Relaxed surfaces of Hf3Os2Bi2 (I4/mmm)

Miller indices refer to the conventional cell with roughly a = 3.3 Å, c = 27.5 Å. A slab's termination, or an adsorbate's site, needn't be the most stable one. Unless it was free, the lattice is the bulk crystal's, which may come from another functional.

A (001) slab (2 Bi, 3 Hf and 2 Os atoms), relaxed in r2SCAN:
7
Lattice="3.212 0 0 0 3.212 0 0 0 26.3213" pbc="T T F"
Bi 0 0 7.508
Hf 1.606 1.606 9.879
Os 0 0 11.503
Hf 1.606 1.606 13.161
Os 0 0 14.819
Hf 1.606 1.606 16.443
Bi 0 0 18.813

A (001) slab with H added as an adsorbate (8 Bi, 1 H, 12 Hf and 8 Os atoms), relaxed in r2SCAN with the first 16 atoms held:
29
Lattice="6.424 0 0 0 6.424 0 0 0 26.3213" pbc="T T F"
Bi 0 0 6.258
Bi 3.212 0 6.258
Bi 0 3.212 6.258
Bi 3.212 3.212 6.258
Hf 1.606 1.606 8.629
Hf 4.818 1.606 8.629
Hf 1.606 4.818 8.629
Hf 4.818 4.818 8.629
Os 0 0 10.253
Os 3.212 0 10.253
Os 0 3.212 10.253
Os 3.212 3.212 10.253
Hf 1.606 1.606 11.911
Hf 4.818 1.606 11.911
Hf 1.606 4.818 11.911
Hf 4.818 4.818 11.911
Os 3.214 3.214 13.558
Os 6.422 3.214 13.558
Os 3.214 6.422 13.558
Os 6.422 6.422 13.558
Hf 4.818 4.818 15.145
Hf 4.818 1.606 15.187
Hf 1.606 4.818 15.187
Hf 1.606 1.606 15.265
H 1.606 1.605 17.178
Bi 3.255 3.254 17.542
Bi 6.381 3.254 17.542
Bi 3.255 6.38 17.543
Bi 6.381 6.38 17.543

A (001) slab with H added as an adsorbate (8 Bi, 1 H, 12 Hf and 8 Os atoms), relaxed in r2SCAN with the first 16 atoms held:
29
Lattice="6.424 0 0 0 6.424 0 0 0 26.3213" pbc="T T F"
Bi 0 0 6.258
Bi 3.212 0 6.258
Bi 0 3.212 6.258
Bi 3.212 3.212 6.258
Hf 1.606 1.606 8.629
Hf 4.818 1.606 8.629
Hf 1.606 4.818 8.629
Hf 4.818 4.818 8.629
Os 0 0 10.253
Os 3.212 0 10.253
Os 0 3.212 10.253
Os 3.212 3.212 10.253
Hf 1.606 1.606 11.911
Hf 4.818 1.606 11.911
Hf 1.606 4.818 11.911
Hf 4.818 4.818 11.911
Os 0 0 13.588
Os 3.212 0 13.566
Os 0 3.212 13.566
Os 3.212 3.212 13.563
Hf 1.624 1.624 15.19
Hf 4.8 1.624 15.189
Hf 1.624 4.8 15.189
Hf 4.8 4.8 15.189
Bi 6.421 6.421 17.321
Bi 3.21 0.003 17.574
Bi 0.003 3.21 17.574
Bi 3.215 3.215 17.589
H 6.419 6.419 19.136
